Relaxed structures: P63/mmc Ru(10-11) on Fm-3m CdF2(110)

6 cells of Ru(10-11) on 4 of CdF2(110), with [1-10-1] along [1-1-2]; the film is strained by +4.2% and −0.4% in the plane and −1.1% along its normal. The learned potential PET-MAD placed the film on the substrate, for up to three pairs of terminations. DFT then relaxed up to 6 Å on each side of the interface, with the rest of the substrate held and the rest of the film rigid, and the same atoms of each slab alone.

The interface (Cd40F80Ru72), relaxed in r2SCAN+rVV10:
192
Lattice="3.8031 5.3784 0 -11.4094 5.3784 0 0 0 43.2" pbc="T T F"
F 0.003 1.417 6.826
F -7.609 3.964 6.82
F -3.805 3.964 6.82
F -0.002 3.964 6.82
F -7.603 6.795 6.826
F -3.8 6.795 6.826
F 0.003 6.795 6.826
F -7.609 9.342 6.82
Cd -5.704 2.69 7.017
Cd -1.9 2.69 7.017
Cd 1.903 2.69 7.017
Cd -5.704 8.069 7.017
Cd -7.607 5.378 8.667
Cd -3.804 5.378 8.667
Cd -0.001 5.378 8.667
Cd 3.802 5.378 8.667
F -1.901 1.318 8.799
F -5.707 4.059 8.802
F -1.903 4.059 8.802
F 1.9 4.059 8.802
F -9.508 6.697 8.799
F -5.705 6.697 8.799
F -1.901 6.697 8.799
F -5.707 9.437 8.802
F -0.001 1.342 10.648
F -7.608 4.034 10.647
F -3.805 4.034 10.647
F -0.002 4.034 10.647
F -7.607 6.721 10.648
F -3.804 6.721 10.648
F -0.001 6.721 10.648
F -7.608 9.412 10.647
Cd -1.903 2.689 10.683
Cd 1.9 2.689 10.683
Cd -5.706 8.067 10.683
Cd -1.903 8.067 10.683
Cd 0 0 12.548
F -1.902 1.345 12.548
F -5.705 4.034 12.548
F -1.902 4.034 12.548
F 1.902 4.034 12.548
Cd -7.606 5.378 12.548
Cd -3.803 5.379 12.548
Cd 0 5.378 12.548
F -9.508 6.723 12.548
F -5.705 6.723 12.548
F -1.902 6.723 12.548
F -5.705 9.412 12.548
F 0 1.345 14.45
Cd -5.705 2.689 14.45
Cd -1.902 2.689 14.45
Cd 1.902 2.689 14.45
F -7.606 4.034 14.45
F -3.803 4.034 14.45
F 0 4.034 14.45
F -7.606 6.723 14.45
F -3.803 6.723 14.45
F 0 6.723 14.45
Cd -5.705 8.068 14.45
F -7.606 9.412 14.45
Cd 0 0 16.352
F -1.902 1.345 16.352
F -5.705 4.034 16.352
F -1.902 4.034 16.352
F 1.902 4.034 16.352
Cd -7.606 5.378 16.352
Cd -3.803 5.379 16.352
Cd 0 5.378 16.352
F -9.508 6.723 16.352
F -5.705 6.723 16.352
F -1.902 6.723 16.352
F -5.705 9.412 16.352
F 0 1.345 18.253
Cd -5.705 2.689 18.253
Cd -1.902 2.689 18.253
Cd 1.902 2.689 18.253
F -7.606 4.034 18.253
F -3.803 4.034 18.253
F 0 4.034 18.253
F -7.606 6.723 18.253
F -3.803 6.723 18.253
F 0 6.723 18.253
Cd -5.705 8.068 18.253
F -7.606 9.412 18.253
F -5.732 4.022 20.128
Cd -7.601 5.39 20.11
Cd -3.822 5.366 20.106
F -5.709 6.737 20.117
F -9.518 6.753 20.145
Cd 0.005 0.025 20.155
F -1.94 1.354 20.203
F -1.894 4.025 20.158
F 1.898 4.064 20.168
Cd -0.014 5.377 20.185
F -1.881 6.711 20.152
F -5.695 9.435 20.15
F -3.846 6.713 21.942
F -7.567 4.039 22.023
F -3.873 3.986 21.959
F -7.582 6.762 21.951
F 0.034 1.379 22.056
Cd -1.941 2.695 22.079
Cd 1.923 2.753 22.06
F -0.034 4.033 22.105
Cd -1.941 8.015 22.079
Cd -5.696 8.116 22.066
F -7.559 9.465 22.054
F -0.1 6.676 22.188
Cd -7.536 5.428 23.772
Cd -3.982 5.355 23.796
F -2.115 4.101 23.929
F 1.971 4.133 23.914
Cd -11.267 5.466 23.92
F -5.708 6.766 23.919
F -1.897 1.479 23.966
F -5.63 3.905 24.045
Cd -0.032 5.304 24.031
F -9.316 6.884 23.953
F -5.637 9.388 24.01
F -2.409 6.916 24.107
Ru -2.048 1.599 26.113
Ru -2.625 4.253 26.122
Ru 2.357 4.262 26.104
Ru -8.482 6.946 26.105
Ru -3.275 7.005 26.126
Ru -7.797 4.265 26.198
Ru -5.271 3.553 26.335
Ru -5.933 6.241 26.376
Ru -6.561 8.905 26.411
Ru 0.435 0.848 26.527
Ru -0.172 3.531 26.465
Ru -0.788 6.215 26.478
Ru -3.46 2.678 27.999
Ru -4.075 5.331 27.977
Ru 1.014 5.35 28.043
Ru -4.723 7.984 28.042
Ru 1.623 2.67 28.073
Ru -9.133 5.325 28.068
Ru -6.61 4.617 28.348
Ru -7.282 7.304 28.341
Ru -0.945 1.928 28.407
Ru -1.551 4.61 28.393
Ru -2.193 7.335 28.385
Ru -7.898 9.966 28.374
Ru -4.893 3.675 30.095
Ru 0.181 3.667 30.104
Ru -10.587 6.361 30.102
Ru -5.525 6.367 30.09
Ru -0.459 6.365 30.089
Ru -6.151 9.046 30.108
Ru -2.384 2.947 30.428
Ru -8.086 5.629 30.431
Ru -3.014 5.637 30.412
Ru 2.055 5.634 30.438
Ru -8.713 8.32 30.435
Ru -3.645 8.323 30.428
Ru -0.599 2.025 32.091
Ru -6.303 4.714 32.091
Ru -1.233 4.714 32.091
Ru -6.937 7.403 32.091
Ru -1.866 7.403 32.091
Ru -7.571 10.092 32.091
Ru -3.794 3.989 32.434
Ru 1.277 3.989 32.434
Ru -9.499 6.678 32.434
Ru -4.428 6.678 32.434
Ru 0.643 6.678 32.434
Ru -5.062 9.367 32.434
Ru -2.035 3.062 34.155
Ru -7.74 5.751 34.155
Ru -2.669 5.751 34.155
Ru 2.402 5.751 34.155
Ru -8.373 8.441 34.155
Ru -3.303 8.441 34.155
Ru -4.594 2.325 34.474
Ru 0.476 2.325 34.474
Ru -10.299 5.015 34.474
Ru -5.228 5.014 34.474
Ru -0.157 5.014 34.474
Ru -5.862 7.704 34.474
Ru -2.75 1.449 36.105
Ru -8.454 4.138 36.105
Ru -3.383 4.138 36.105
Ru 1.687 4.138 36.105
Ru -9.088 6.828 36.105
Ru -4.017 6.828 36.105
Ru -0.287 0.683 36.397
Ru -5.991 3.372 36.397
Ru -0.92 3.372 36.397
Ru -6.625 6.062 36.397
Ru -1.554 6.062 36.397
Ru -7.259 8.751 36.397

The strained slab of P63/mmc Ru(10-11) alone (Ru72), relaxed in r2SCAN+rVV10:
72
Lattice="3.8031 5.3784 0 -11.4094 5.3784 0 0 0 24" pbc="T T F"
Ru -2.049 1.642 6.878
Ru -7.754 4.331 6.878
Ru -2.683 4.33 6.878
Ru 2.388 4.331 6.878
Ru -8.387 7.02 6.878
Ru -3.316 7.02 6.878
Ru 0.408 0.861 7.162
Ru -5.297 3.55 7.162
Ru -0.225 3.55 7.162
Ru -5.93 6.24 7.162
Ru -0.86 6.239 7.162
Ru -6.564 8.929 7.162
Ru -3.461 2.683 8.775
Ru 1.61 2.682 8.775
Ru -9.165 5.372 8.775
Ru -4.095 5.372 8.776
Ru 0.976 5.372 8.775
Ru -4.729 8.061 8.775
Ru -0.957 1.943 9.108
Ru -6.662 4.632 9.108
Ru -1.591 4.632 9.108
Ru -7.296 7.322 9.108
Ru -2.225 7.321 9.108
Ru -7.93 10.011 9.108
Ru -4.903 3.699 10.827
Ru 0.168 3.699 10.827
Ru -10.608 6.388 10.827
Ru -5.537 6.388 10.827
Ru -0.466 6.388 10.827
Ru -6.171 9.077 10.827
Ru -2.389 2.975 11.171
Ru -8.094 5.664 11.171
Ru -3.023 5.664 11.171
Ru 2.048 5.664 11.171
Ru -8.728 8.353 11.171
Ru -3.657 8.353 11.171
Ru -0.609 2.054 12.826
Ru -6.314 4.743 12.826
Ru -1.243 4.743 12.826
Ru -6.948 7.433 12.826
Ru -1.877 7.433 12.826
Ru -7.582 10.122 12.826
Ru -3.805 4.018 13.17
Ru 1.266 4.018 13.17
Ru -9.51 6.707 13.17
Ru -4.439 6.707 13.17
Ru 0.632 6.707 13.17
Ru -5.073 9.396 13.17
Ru -2.046 3.091 14.89
Ru -7.75 5.781 14.89
Ru -2.679 5.781 14.89
Ru 2.391 5.781 14.89
Ru -8.384 8.47 14.89
Ru -3.313 8.47 14.89
Ru -4.605 2.355 15.21
Ru 0.466 2.355 15.21
Ru -10.31 5.044 15.21
Ru -5.239 5.044 15.21
Ru -0.168 5.044 15.21
Ru -5.873 7.733 15.21
Ru -2.76 1.478 16.841
Ru -8.465 4.168 16.841
Ru -3.394 4.168 16.841
Ru 1.677 4.168 16.841
Ru -9.099 6.857 16.841
Ru -4.028 6.857 16.841
Ru -0.297 0.712 17.132
Ru -6.002 3.402 17.132
Ru -0.931 3.402 17.132
Ru -6.636 6.091 17.132
Ru -1.565 6.091 17.132
Ru -7.27 8.78 17.132
